Relaxed point defects in N2Th3Te2O (P-4m2)

Each is one defect in a periodic cell, named by the atoms that it adds and removes. Nearby atoms may have rearranged, and its site needn't be the most stable one. Unless it was free, the lattice is the bulk crystal's, which may come from another functional.

One interstitial O atom (N32O17Te32Th48, charge -2), loosely relaxed in r2SCAN+rVV10:
129
Lattice="8.2113 8.2113 0 -8.2113 8.2113 0 0 0 20.8637" pbc="T T T"
Th -4.105 6.149 1.134
Th 0 6.141 1.128
Th 4.104 6.146 1.135
Th -4.109 10.253 1.128
Th 0 10.254 1.139
Th 4.111 10.253 1.131
Th -0.001 14.366 1.127
Th 0.003 2.045 1.155
O -0.054 2.019 3.28
Te -2.236 4.285 3.259
Te 2.217 4.268 3.261
Te -5.986 8.022 3.258
Te 5.968 8.001 3.259
Te -2.011 8.243 3.257
Te 2.01 8.241 3.257
Te -2.015 12.259 3.256
Te 2.008 12.265 3.254
Th 0.007 2.048 5.376
Th 4.105 6.15 5.387
Th -4.104 6.151 5.387
Th 0.001 6.15 5.382
Th -4.106 10.256 5.39
Th 0.002 10.256 5.384
Th 4.111 10.256 5.388
Th 0 14.363 5.381
O -2.05 6.163 6.445
O 2.051 6.162 6.446
N -4.097 8.21 6.448
N 0.001 8.204 6.444
N 4.1 8.21 6.447
O -2.052 10.256 6.438
O 2.056 10.256 6.437
N -4.098 12.302 6.449
N 0.001 12.309 6.443
N 4.1 12.303 6.447
O -2.051 14.349 6.444
O 2.052 14.35 6.443
N 0.002 4.161 6.481
O -6.122 10.256 6.464
O 6.13 10.256 6.457
N 0.001 16.354 6.478
Th -2.044 4.104 7.805
Th 2.048 4.105 7.808
Th -6.161 8.197 7.805
Th -2.054 8.204 7.804
Th 2.057 8.205 7.803
Th 6.166 8.198 7.802
Th -2.052 12.309 7.803
Th 2.055 12.309 7.802
Te 0 2.038 9.306
Te -4.104 6.147 9.312
Te 4.109 6.149 9.312
Te 0 6.167 9.334
Te -4.103 10.26 9.321
Te 0.001 10.252 9.31
Te 4.108 10.261 9.321
Te 0.001 14.363 9.333
Te -2.058 4.1 11.578
Te 2.061 4.098 11.578
Te -6.16 8.207 11.576
Te -2.049 8.207 11.578
Te 2.052 8.208 11.58
Te 6.164 8.207 11.576
Te -2.059 12.31 11.58
Te 2.061 12.311 11.581
Th 0.002 6.153 13.047
Th 0.001 14.364 13.048
Th 0.001 2.048 13.052
Th -4.104 6.154 13.051
Th 4.107 6.154 13.051
Th -4.105 10.258 13.051
Th 0.002 10.259 13.051
Th 4.108 10.258 13.051
N 0.002 4.1 14.429
O -2.051 6.153 14.431
O 2.054 6.153 14.431
N -4.105 8.205 14.43
N 0.001 8.207 14.428
N 4.108 8.206 14.43
O -6.157 10.259 14.433
O -2.052 10.259 14.432
O 2.054 10.259 14.433
O 6.16 10.259 14.433
N -4.105 12.313 14.429
N 0.002 12.311 14.429
N 4.108 12.313 14.43
O -2.052 14.365 14.431
O 2.054 14.365 14.431
N 0.002 16.418 14.429
Th -2.051 4.101 15.468
Th 2.053 4.101 15.468
Th -6.158 8.206 15.468
Th -2.052 8.206 15.467
Th 2.054 8.205 15.467
Th 6.16 8.205 15.468
Th -2.052 12.312 15.467
Th 2.054 12.312 15.467
Te 0.001 2.047 17.588
Te -4.104 6.152 17.582
Te 0 6.157 17.581
Te 4.107 6.153 17.582
Te -4.1 10.258 17.58
Te 0 10.257 17.582
Te 4.104 10.257 17.581
Te 0.001 14.36 17.581
Th -2.055 4.096 19.722
Th 2.055 4.096 19.72
Th -6.156 8.2 19.722
Th -2.052 8.201 19.727
Th 2.053 8.201 19.729
Th 6.157 8.2 19.724
Th -2.053 12.306 19.728
Th 2.054 12.306 19.729
N 0 4.132 20.822
N -2.05 6.154 20.844
N 2.05 6.153 20.844
N -4.099 8.203 20.843
N 4.1 8.203 20.846
N -6.119 10.254 20.824
N 6.123 10.254 20.829
N -4.1 12.304 20.843
N 4.1 12.304 20.846
N -2.051 14.353 20.845
N 2.051 14.354 20.845
N 0 16.377 20.824
N 0 8.202 20.851
N -2.053 10.254 20.852
N 2.055 10.254 20.854
N 0 12.306 20.85

One interstitial N atom (N33O16Te32Th48, charge +1), relaxed in r2SCAN+rVV10:
129
Lattice="8.2113 8.2113 0 -8.2113 8.2113 0 0 0 20.8637" pbc="T T T"
Th 0.001 2.052 1.112
Th -4.109 6.157 1.121
Th 0.002 6.158 1.121
Th 4.103 6.158 1.121
Th -4.109 10.263 1.113
Th 0.001 10.263 1.125
Th 4.103 10.263 1.125
Th 0.002 14.368 1.12
Te 2.053 4.124 3.231
Te -6.158 8.192 3.231
Te -2.06 4.109 3.255
Te -2.047 8.208 3.255
Te 2.053 8.214 3.265
Te 6.152 8.21 3.252
Te -2.046 12.32 3.252
Te 2.053 12.312 3.264
Th -0.015 2.052 5.298
Th -4.09 10.263 5.298
Th -4.103 6.154 5.366
Th -0.002 6.161 5.366
Th 4.109 6.161 5.365
Th -0.007 10.263 5.389
Th 4.113 10.264 5.389
Th -0.002 14.365 5.366
O 2.053 2.053 6.199
N -0.018 0.023 6.419
N -4.09 4.107 6.424
N -0.018 4.081 6.42
O -2.053 6.158 6.411
O 2.053 6.187 6.367
O 6.158 6.158 6.411
N -4.088 8.234 6.419
N -0.015 8.209 6.423
N 4.122 8.209 6.423
O 2.053 10.263 6.423
N -4.087 12.293 6.419
N -0.016 12.318 6.423
O 2.053 14.34 6.367
O -2.034 2.052 6.456
O -2.072 10.263 6.457
Th 2.053 4.105 7.736
Th -6.158 8.21 7.736
Th -2.046 4.121 7.777
Th -2.059 8.194 7.777
Th 2.054 8.204 7.793
Th 6.165 8.195 7.777
Th -2.059 12.332 7.777
Th 2.052 12.323 7.793
N 2.053 2.052 8.816
Te -4.103 6.154 9.272
Te -0.002 6.164 9.272
Te 4.108 6.159 9.271
Te -0.032 10.261 9.294
Te 4.138 10.266 9.293
Te -0.002 14.368 9.271
Te 0.079 2.052 9.631
Te -4.185 10.264 9.631
Te -2.043 4.098 11.553
Te 2.052 4.139 11.637
Te -6.161 8.176 11.637
Te -2.065 8.217 11.551
Te 2.05 8.218 11.565
Te 6.17 8.216 11.554
Te -2.067 12.312 11.553
Te 2.055 12.308 11.564
Th 0.003 2.052 13.102
Th -4.102 6.151 13.075
Th -0.004 6.164 13.076
Th 4.109 6.165 13.076
Th -4.109 10.263 13.102
Th -0.001 10.264 13.063
Th 4.106 10.263 13.064
Th -0.004 14.363 13.076
O -2.051 2.052 14.446
N -4.101 4.103 14.431
O -2.053 6.158 14.434
O 2.052 6.169 14.45
O 6.158 6.158 14.434
N -0.005 8.213 14.431
N 4.11 8.213 14.432
O -2.055 10.263 14.446
O 2.053 10.264 14.434
N -0.005 12.314 14.431
O 2.053 14.358 14.449
O 2.053 2.052 14.473
N -0.008 4.113 14.455
N 4.114 4.113 14.455
N -4.098 8.203 14.455
N 8.203 8.203 14.455
Th -2.056 4.106 15.492
Th 2.053 4.115 15.487
Th -6.159 8.2 15.487
Th -2.05 8.21 15.493
Th 2.052 8.216 15.478
Th 6.155 8.21 15.493
Th -2.051 12.317 15.493
Th 2.052 12.311 15.478
Te -0.002 2.052 17.606
Te -4.105 6.155 17.603
Te -0.001 6.161 17.602
Te 4.106 6.16 17.603
Te -4.104 10.264 17.607
Te 0.002 10.264 17.6
Te 4.103 10.263 17.601
Te -0.001 14.366 17.603
Th -2.055 4.105 19.72
Th 2.052 4.107 19.715
Th -6.159 8.208 19.715
Th -2.052 8.21 19.72
Th 2.052 8.212 19.718
Th 6.156 8.21 19.72
Th -2.052 12.316 19.72
Th 2.052 12.314 19.718
N 2.052 2.052 20.849
N -0.001 4.106 20.851
N 4.105 4.105 20.851
N -2.053 6.158 20.857
N 2.052 6.159 20.852
N 6.158 6.157 20.856
N -4.106 8.21 20.851
N 0 8.211 20.854
N 4.104 8.212 20.855
N 8.211 8.209 20.851
N -2.053 10.263 20.856
N 2.052 10.263 20.857
N 6.157 10.263 20.856
N 0 12.314 20.855
N 4.104 12.315 20.855
N 2.053 14.367 20.852

One interstitial N atom (N33O16Te32Th48, charge +3), loosely relaxed in r2SCAN+rVV10:
129
Lattice="8.2113 8.2113 0 -8.2113 8.2113 0 0 0 20.8637" pbc="T T T"
Th 0.001 2.052 1.116
Th -4.108 6.156 1.123
Th 0.002 6.159 1.122
Th 4.103 6.159 1.123
Th -4.107 10.263 1.117
Th 0.003 10.263 1.126
Th 4.102 10.263 1.127
Th 0.002 14.368 1.123
Te 2.052 4.121 3.24
Te -6.159 8.196 3.243
Te -2.055 4.11 3.276
Te -2.052 8.207 3.273
Te 2.053 8.213 3.281
Te 6.156 8.205 3.273
Te -2.051 12.322 3.272
Te 2.053 12.314 3.285
Th -0.016 2.052 5.301
Th -4.09 10.264 5.3
Th -4.102 6.155 5.361
Th -0.004 6.161 5.361
Th 4.11 6.16 5.361
Th -0.008 10.264 5.383
Th 4.114 10.263 5.384
Th -0.004 14.366 5.36
O 2.053 2.052 6.231
N -0.018 0.022 6.439
N -4.091 4.108 6.435
N -0.018 4.082 6.439
O -2.053 6.158 6.432
O 2.053 6.188 6.383
O 6.159 6.158 6.433
N -4.088 8.234 6.439
N -0.014 8.208 6.435
N 4.12 8.208 6.435
O 2.053 10.264 6.434
N -4.088 12.294 6.439
N -0.014 12.319 6.435
O 2.053 14.339 6.382
O -2.035 2.053 6.479
O -2.071 10.263 6.478
Th 2.053 4.111 7.709
Th -6.158 8.204 7.71
Th -2.061 4.123 7.769
Th -2.044 8.193 7.769
Th 2.053 8.208 7.783
Th 6.149 8.194 7.769
Th -2.045 12.333 7.769
Th 2.053 12.32 7.784
N 2.052 2.052 8.878
Te 0.008 6.134 9.308
Te 4.102 6.134 9.309
Te -4.109 6.181 9.308
Te -0.029 10.267 9.315
Te 4.135 10.265 9.31
Te 0.005 14.393 9.307
Te 0.131 2.053 9.747
Te -4.238 10.264 9.747
Te -2.04 4.102 11.493
Te -2.071 8.213 11.492
Te 2.048 8.212 11.503
Te 6.176 8.214 11.494
Te -2.073 12.313 11.491
Te 2.055 12.308 11.501
Te 2.053 4.147 11.628
Te -6.163 8.168 11.627
Th 0.005 2.052 13.13
Th -4.102 6.148 13.082
Th -0.005 6.167 13.082
Th 4.11 6.168 13.082
Th -4.111 10.263 13.129
Th -0.006 10.264 13.054
Th 4.111 10.263 13.053
Th -0.004 14.358 13.082
O -2.053 2.052 14.432
N -4.099 4.101 14.402
N -0.01 4.119 14.441
N 4.115 4.118 14.441
O -2.053 6.157 14.408
O 2.053 6.173 14.428
O 6.159 6.158 14.407
N -4.097 8.197 14.441
N -0.007 8.214 14.402
N 4.112 8.214 14.402
O -2.054 10.263 14.433
O 2.052 10.263 14.399
N -0.007 12.312 14.402
O 2.053 14.353 14.429
N -0.01 16.408 14.441
O 2.053 2.052 14.477
Th -2.057 4.106 15.497
Th 2.052 4.123 15.497
Th -6.159 8.192 15.497
Th -2.049 8.209 15.497
Th 2.052 8.22 15.473
Th 6.154 8.209 15.497
Th -2.049 12.318 15.497
Th 2.053 12.305 15.473
Te -0.003 2.05 17.576
Te -4.107 6.151 17.576
Te -0.001 6.167 17.576
Te 4.105 6.168 17.578
Te -4.104 10.262 17.577
Te 0.009 10.262 17.572
Te 4.098 10.262 17.572
Te 0.002 14.365 17.573
Th -2.054 4.104 19.724
Th 2.053 4.106 19.72
Th -6.159 8.209 19.719
Th -2.053 8.211 19.723
Th 2.053 8.212 19.72
Th 6.157 8.211 19.722
Th -2.052 12.316 19.723
Th 2.053 12.314 19.72
N 2.053 2.052 20.854
N 0 4.106 20.855
N 4.105 4.106 20.856
N -2.053 6.158 20.858
N 2.053 6.159 20.854
N 6.158 6.158 20.858
N -4.107 8.21 20.855
N 0.001 8.212 20.855
N 4.104 8.212 20.856
N -2.052 10.263 20.86
N 2.053 10.263 20.856
N 6.157 10.263 20.859
N 0 12.315 20.856
N 4.105 12.315 20.857
N 2.053 14.368 20.854
N 0 16.421 20.855

One interstitial N atom (N33O16Te32Th48, charge -1), loosely relaxed in r2SCAN+rVV10:
129
Lattice="8.2113 8.2113 0 -8.2113 8.2113 0 0 0 20.8637" pbc="T T T"
N -2.021 2.059 0.025
N 2.054 2.058 0.007
N 0.024 4.114 0.021
N 4.08 4.115 0.018
N -8.189 8.218 0.02
N -4.13 8.219 0.019
N -2.087 10.271 0.023
Th -4.1 6.141 1.107
Th 0.004 6.187 1.121
Th 4.1 6.187 1.122
Th -0.011 10.273 1.126
Th 4.115 10.273 1.128
Th -0.009 14.351 1.107
Th 0.078 2.059 1.21
Th -4.177 10.273 1.204
Te -2.043 4.112 3.242
Te 2.054 4.52 3.243
Te -2.082 8.213 3.243
Te 6.181 8.21 3.242
Te 2.051 8.352 3.24
Te -2.061 12.321 3.245
Te 2.052 12.338 3.241
Te -6.167 7.764 3.257
N -6.181 9.947 3.357
Th 0.102 2.05 5.278
Th -4.21 10.262 5.282
Th -4.111 6.14 5.401
Th 0.008 6.168 5.384
Th 4.092 6.169 5.384
Th -0.017 10.264 5.373
Th 4.117 10.264 5.372
Th 0 14.351 5.401
O -2.023 2.051 6.384
N 0.031 4.105 6.396
N 4.07 4.103 6.395
O -2.049 6.16 6.412
O 2.05 6.197 6.438
O 6.149 6.159 6.413
N -8.177 8.217 6.393
N -4.146 8.218 6.392
N -0.012 8.231 6.421
N 4.112 8.231 6.421
O -2.091 10.262 6.382
O 2.05 10.269 6.418
N -0.016 12.295 6.43
N 4.117 12.296 6.429
O 2.051 2.057 6.464
O 2.05 14.33 6.452
Th -2.026 4.082 7.758
Th 2.05 4.109 7.798
Th -6.162 8.209 7.803
Th -2.076 8.233 7.755
Th 2.051 8.227 7.795
Th 6.178 8.234 7.756
Th -2.084 12.294 7.759
Th 2.051 12.301 7.803
Te 0 2.053 9.304
Te -4.098 6.153 9.274
Te -0.007 6.166 9.275
Te 4.108 6.167 9.276
Te -4.108 10.263 9.301
Te -0.018 10.261 9.288
Te 4.122 10.263 9.29
Te -0.011 14.363 9.274
Te -2.054 4.103 11.574
Te 2.052 4.113 11.567
Te -6.158 8.201 11.564
Te -2.055 8.214 11.574
Te 2.052 8.21 11.565
Te 6.156 8.216 11.573
Te -2.056 12.313 11.574
Te 2.053 12.32 11.559
Th 0.001 2.053 13.047
Th -4.107 10.265 13.047
Th 0 10.265 13.05
Th 4.106 10.265 13.05
Th -4.104 6.158 13.05
Th -0.001 6.16 13.051
Th 4.107 6.16 13.051
Th -0.001 14.37 13.05
N 0.002 0 14.428
O -2.052 2.053 14.432
O 2.053 2.054 14.43
N -4.107 4.106 14.428
N 0.002 4.107 14.428
N 4.105 4.107 14.428
O -6.158 6.158 14.429
O -2.053 6.159 14.434
O 2.053 6.161 14.429
O 6.159 6.159 14.434
N -4.107 8.212 14.427
N 0.002 8.213 14.429
N 4.105 8.213 14.428
O -2.053 10.265 14.432
O 2.053 10.265 14.428
N 0.002 12.318 14.428
Th -2.052 4.106 15.465
Th 2.053 4.108 15.465
Th -6.158 8.211 15.465
Th -2.053 8.212 15.465
Th 2.053 8.212 15.465
Th 6.159 8.212 15.465
Th -2.053 12.318 15.464
Th 2.053 12.318 15.465
Te 0.006 2.054 17.599
Te -4.106 6.162 17.594
Te 0 6.161 17.594
Te 4.105 6.162 17.595
Te -4.112 10.266 17.597
Te -0.007 10.265 17.592
Te 4.115 10.266 17.592
Te -0.002 14.373 17.596
Th -2.022 4.091 19.74
Th 2.051 4.12 19.729
Th -6.16 8.21 19.726
Th -2.078 8.237 19.74
Th 2.051 8.236 19.71
Th 6.182 8.239 19.742
Th -2.086 12.304 19.736
Th 2.053 12.309 19.706
N -4.095 4.095 20.834
N -2.047 6.165 20.841
N 2.052 6.191 20.831
N 6.15 6.164 20.839
N -0.009 8.239 20.84
N 4.111 8.239 20.841
N -0.014 12.305 20.83
N 2.052 14.353 20.823
N 2.052 10.275 20.853

One interstitial N atom (N33O16Te32Th48, charge -3), relaxed in r2SCAN+rVV10:
129
Lattice="8.2113 8.2113 0 -8.2113 8.2113 0 0 0 20.8637" pbc="T T T"
N -2.049 10.265 0.005
Th -4.09 6.147 1.137
Th 0.018 6.155 1.133
Th 4.122 6.171 1.138
Th 0.013 10.265 1.146
Th 4.117 10.265 1.125
Th 0.017 14.374 1.134
Th 0.004 2.053 1.245
Th -4.115 10.265 1.156
Te 2.323 4.419 3.248
Te -5.886 7.899 3.248
Te -1.987 12.277 3.249
N 0.573 2.052 3.282
Te -2.146 4.214 3.26
Te 6.064 8.102 3.26
Te -1.987 8.251 3.25
Te 2.019 8.288 3.251
Te 2.019 12.239 3.251
Th -0.029 2.053 5.282
Th -4.105 6.15 5.383
Th 0.004 6.156 5.37
Th 4.106 6.167 5.382
Th -4.142 10.264 5.362
Th -0.005 10.264 5.37
Th 4.096 10.264 5.386
Th 0.004 14.373 5.37
O -2.05 6.171 6.439
O 2.05 6.178 6.445
N -4.106 8.221 6.436
N -0.005 8.217 6.44
O -6.145 10.264 6.442
O -2.067 10.264 6.415
O 2.043 10.264 6.442
N -4.106 12.308 6.436
N -0.005 12.312 6.44
O -2.05 14.358 6.439
O 2.049 14.35 6.445
N -0.002 4.178 6.472
N 4.09 8.225 6.453
O 6.09 10.264 6.478
N 4.09 12.304 6.453
N -0.003 16.351 6.472
Th -2.045 4.104 7.789
Th 2.028 4.103 7.777
Th -6.183 8.214 7.777
Th -2.066 8.216 7.777
Th 2.049 8.212 7.796
Th 6.166 8.214 7.789
Th -2.066 12.313 7.777
Th 2.049 12.316 7.796
Te -0.004 2.053 9.32
Te -4.108 6.162 9.307
Te -0.009 6.172 9.336
Te 4.104 6.155 9.308
Te -4.109 10.265 9.313
Te -0.012 10.264 9.309
Te 4.094 10.263 9.333
Te -0.009 14.356 9.336
Te -2.057 4.11 11.582
Te 2.05 4.104 11.586
Te -6.16 8.21 11.585
Te -2.06 8.21 11.586
Te 2.048 8.212 11.583
Te 6.154 8.208 11.582
Te -2.061 12.319 11.585
Te 2.05 12.318 11.583
Th -0.003 2.053 13.055
Th -4.109 6.16 13.057
Th -0.003 6.159 13.053
Th 4.102 6.158 13.057
Th -4.11 10.264 13.058
Th -0.005 10.265 13.058
Th 4.103 10.264 13.052
Th -0.003 14.37 13.053
O 2.05 2.053 14.439
N -4.108 4.107 14.431
N -0.003 4.105 14.433
N 4.102 4.106 14.436
O -2.056 6.159 14.436
O 2.05 6.159 14.436
O 6.155 6.159 14.436
N -4.109 8.211 14.436
N -0.002 8.213 14.433
N 4.103 8.21 14.431
N 8.208 8.212 14.433
O -2.056 10.264 14.439
O 2.05 10.264 14.435
O 6.156 10.264 14.436
N -0.002 12.316 14.432
O 2.05 14.37 14.436
Th -2.057 4.106 15.472
Th 2.048 4.107 15.474
Th -6.163 8.21 15.474
Th -2.056 8.211 15.474
Th 2.05 8.212 15.472
Th 6.154 8.211 15.472
Th -2.056 12.318 15.474
Th 2.05 12.317 15.472
Te 0.005 2.053 17.579
Te -4.102 6.16 17.577
Te 0.004 6.163 17.575
Te 4.109 6.157 17.578
Te -4.098 10.264 17.578
Te 0.001 10.264 17.582
Te 4.105 10.264 17.572
Te 0.003 14.368 17.577
Th -2.033 4.099 19.736
Th 2.057 4.098 19.749
Th -6.154 8.22 19.749
Th -2.048 8.215 19.745
Th 2.062 8.211 19.728
Th 6.178 8.219 19.735
Th -2.048 12.314 19.744
Th 2.062 12.318 19.729
N 0.012 4.156 20.837
N -6.147 6.146 20.846
N -2.036 6.166 20.847
N 2.064 6.172 20.846
N 4.107 8.219 20.84
N 2.06 10.264 20.846
N 6.103 10.264 20.816
N 0.011 12.311 20.85
N 4.107 12.311 20.839
N -2.036 14.364 20.847
N 0.012 16.373 20.836
N -4.091 8.214 20.858
N 0.011 8.219 20.85
N -6.108 10.265 20.851
N -4.091 12.315 20.858

One interstitial N atom (N33O16Te32Th48, charge +2, atomic moments summing to 0.7 μB), relaxed in r2SCAN+rVV10:
129
Lattice="8.2113 8.2113 0 -8.2113 8.2113 0 0 0 20.8637" pbc="T T T"
Th 0.001 2.052 1.114
Th -4.109 6.157 1.121
Th 0.002 6.158 1.121
Th 4.102 6.158 1.121
Th -4.108 10.263 1.114
Th 0.001 10.263 1.125
Th 4.103 10.263 1.125
Th 0.002 14.368 1.121
Te 2.052 4.124 3.242
Te -6.158 8.191 3.242
Te -2.058 4.109 3.268
Te -2.048 8.206 3.268
Te 2.053 8.214 3.273
Te 6.153 8.207 3.268
Te -2.048 12.32 3.267
Te 2.053 12.312 3.273
Th -0.015 2.052 5.297
Th -4.09 10.263 5.297
Th -4.102 6.154 5.363
Th -0.003 6.161 5.364
Th 4.11 6.162 5.363
Th -0.007 10.263 5.386
Th 4.114 10.263 5.386
Th -0.004 14.365 5.363
O 2.053 2.052 6.213
N -0.017 0.023 6.428
N -4.09 4.106 6.43
N -0.017 4.081 6.428
O -2.053 6.158 6.423
O 2.053 6.188 6.374
O 6.159 6.158 6.423
N -4.088 8.234 6.428
N -0.015 8.209 6.43
N 4.121 8.209 6.43
O 2.053 10.263 6.429
N -4.088 12.293 6.428
N -0.015 12.318 6.43
O 2.053 14.339 6.374
O -2.034 2.052 6.468
O -2.072 10.263 6.467
Th 2.053 4.107 7.725
Th -6.158 8.209 7.725
Th -2.053 4.122 7.774
Th -2.053 8.194 7.774
Th 2.053 8.206 7.788
Th 6.159 8.194 7.774
Th -2.053 12.333 7.774
Th 2.053 12.321 7.788
N 2.053 2.052 8.851
Te -4.116 6.164 9.283
Te 0.01 6.153 9.283
Te 4.095 6.152 9.284
Te -0.031 10.263 9.308
Te 4.136 10.264 9.308
Te 0.011 14.375 9.283
Te 0.099 2.053 9.678
Te -4.205 10.264 9.678
Te -2.037 4.09 11.524
Te -2.069 8.227 11.524
Te 2.052 8.212 11.533
Te 6.175 8.226 11.525
Te -2.07 12.3 11.525
Te 2.052 12.315 11.532
Te 2.053 4.145 11.632
Te -6.16 8.171 11.632
Th 0.006 2.052 13.117
Th -4.102 6.15 13.078
Th -0.005 6.166 13.078
Th 4.11 6.166 13.078
Th -4.113 10.263 13.117
Th -0.002 10.264 13.059
Th 4.107 10.264 13.059
Th -0.005 14.361 13.078
O -2.052 2.052 14.44
N -4.1 4.102 14.416
N -0.009 4.116 14.449
N 4.114 4.116 14.449
O -2.053 6.158 14.421
O 2.052 6.172 14.439
O 6.158 6.158 14.422
N -4.097 8.2 14.449
N -0.006 8.214 14.417
N 4.111 8.214 14.417
O -2.055 10.264 14.44
O 2.053 10.264 14.417
N -0.006 12.313 14.417
O 2.052 14.355 14.439
N -0.009 16.411 14.449
O 2.053 2.052 14.478
Th -2.057 4.106 15.496
Th 2.052 4.12 15.494
Th -6.159 8.196 15.493
Th -2.049 8.21 15.496
Th 2.052 8.219 15.476
Th 6.154 8.209 15.496
Th -2.049 12.318 15.496
Th 2.052 12.308 15.476
Te -0.005 2.052 17.592
Te -4.106 6.154 17.587
Te 0 6.163 17.587
Te 4.106 6.163 17.587
Te -4.102 10.263 17.593
Te 0.003 10.263 17.586
Te 4.102 10.263 17.584
Te 0 14.365 17.587
Th -2.055 4.105 19.722
Th 2.052 4.106 19.718
Th -6.159 8.208 19.718
Th -2.052 8.21 19.722
Th 2.052 8.212 19.719
Th 6.156 8.21 19.722
Th -2.052 12.316 19.722
Th 2.052 12.314 19.719
N 2.052 2.052 20.85
N -0.001 4.105 20.852
N 4.105 4.105 20.852
N -2.053 6.157 20.857
N 2.052 6.159 20.852
N 6.158 6.157 20.857
N -4.107 8.21 20.852
N 0 8.211 20.855
N 4.104 8.211 20.855
N 8.211 8.209 20.852
N -2.053 10.263 20.858
N 2.052 10.263 20.857
N 6.157 10.263 20.858
N 0 12.315 20.855
N 4.104 12.315 20.856
N 2.052 14.367 20.852

One interstitial Te atom (N32O16Te33Th48, charge -2), loosely relaxed in r2SCAN+rVV10:
129
Lattice="8.2113 8.2113 0 -8.2113 8.2113 0 0 0 20.8637" pbc="T T T"
N 2.064 6.19 0.013
N 0.021 8.233 0.011
N 4.106 8.233 0.011
N 2.064 10.276 0.011
Th -0.002 2.09 0.957
Th -4.081 6.17 0.961
Th -4.079 10.302 0.957
Th -0.001 14.382 0.96
Th -0.007 6.164 1.114
Th 4.135 6.164 1.115
Th -0.006 10.305 1.113
Th 4.135 10.305 1.113
Te -6.148 8.244 1.904
Te 2.055 4.009 3.294
Te -2.051 4.111 3.296
Te -2.146 8.221 3.289
Te 2.053 8.213 3.303
Te 6.258 8.219 3.285
Te -2.052 12.325 3.296
Te 2.056 12.421 3.286
Te -6.162 8.187 4.646
Th -0.011 6.133 5.481
Th 4.106 6.133 5.481
Th -0.012 10.253 5.482
Th 4.107 10.254 5.481
Th -0.027 2.048 5.605
Th -4.088 6.126 5.607
Th -4.089 10.258 5.605
Th -0.027 14.338 5.607
O 2.048 6.144 6.518
N 0.01 8.196 6.518
N 4.087 8.196 6.518
O 2.048 10.247 6.517
N -0.02 4.127 6.579
N 4.116 4.127 6.578
O -2.017 6.123 6.581
O 6.112 6.123 6.58
O -2.018 10.267 6.58
O 6.114 10.267 6.58
N -0.021 12.262 6.58
N 4.117 12.262 6.58
O 2.048 2.159 6.728
N -3.968 8.196 6.715
N 8.062 8.197 6.716
O 2.048 14.227 6.734
Th 2.048 8.195 7.879
Th -2.058 4.089 7.962
Th 2.049 4.12 7.968
Th -6.165 8.193 7.952
Th -2.028 8.195 7.978
Th 6.125 8.195 7.978
Th -2.059 12.3 7.961
Th 2.049 12.268 7.97
Te -0.014 2.053 9.449
Te -4.106 6.14 9.447
Te 0.014 6.15 9.437
Te 4.086 6.16 9.433
Te 0.009 10.24 9.437
Te 4.089 10.227 9.437
Te -4.102 10.251 9.449
Te -0.012 14.338 9.446
Te -2.048 4.089 11.588
Te 2.04 4.095 11.594
Te -6.154 8.199 11.578
Te -2.06 8.206 11.591
Te 2.054 8.201 11.601
Te 6.146 8.203 11.59
Te -2.049 12.304 11.588
Te 2.042 12.307 11.591
Th -0.001 2.041 13.045
Th -4.11 6.149 13.043
Th -4.11 10.254 13.044
Th -0.002 14.362 13.044
Th -0.001 6.152 13.052
Th 4.1 6.151 13.051
Th -0.001 10.251 13.051
Th 4.1 10.252 13.051
N -0.001 4.102 14.413
N 4.102 4.101 14.414
O -2.055 6.152 14.413
O 2.05 6.152 14.428
N -4.112 8.203 14.416
N -0.002 8.204 14.425
N 4.103 8.203 14.425
O -6.161 10.253 14.417
O -2.054 10.255 14.414
O 2.05 10.255 14.427
O 6.155 10.255 14.414
N -0.001 12.305 14.413
N 4.101 12.306 14.413
O -2.056 14.363 14.413
O 2.05 14.364 14.416
N 0.001 16.415 14.417
Th -2.057 4.097 15.445
Th 2.05 4.092 15.45
Th -2.056 12.309 15.445
Th 2.049 12.314 15.449
Th -6.162 8.203 15.466
Th -2.064 8.203 15.451
Th 2.05 8.203 15.464
Th 6.163 8.203 15.451
Te -0.031 2.091 17.514
Te -4.069 6.135 17.517
Te 0.02 6.182 17.549
Te 4.098 6.183 17.547
Te -4.065 10.299 17.516
Te 0.023 10.257 17.548
Te 4.093 10.254 17.549
Te -0.026 14.346 17.515
Th -2.042 4.13 19.627
Th 2.064 4.194 19.622
Th -6.147 8.235 19.612
Th -1.976 8.234 19.622
Th 6.106 8.233 19.623
Th -2.04 12.341 19.626
Th 2.064 12.277 19.623
Th 2.064 8.234 19.751
N 2.064 2.177 20.59
N -3.994 8.233 20.589
N 8.125 8.233 20.589
N 2.064 14.294 20.595
N -2.077 2.089 20.77
N -4.082 4.094 20.77
N -0.003 4.164 20.77
N 4.131 4.165 20.769
N -2.007 6.167 20.772
N 6.136 6.167 20.772
N -2.005 10.3 20.769
N -0.001 12.305 20.771
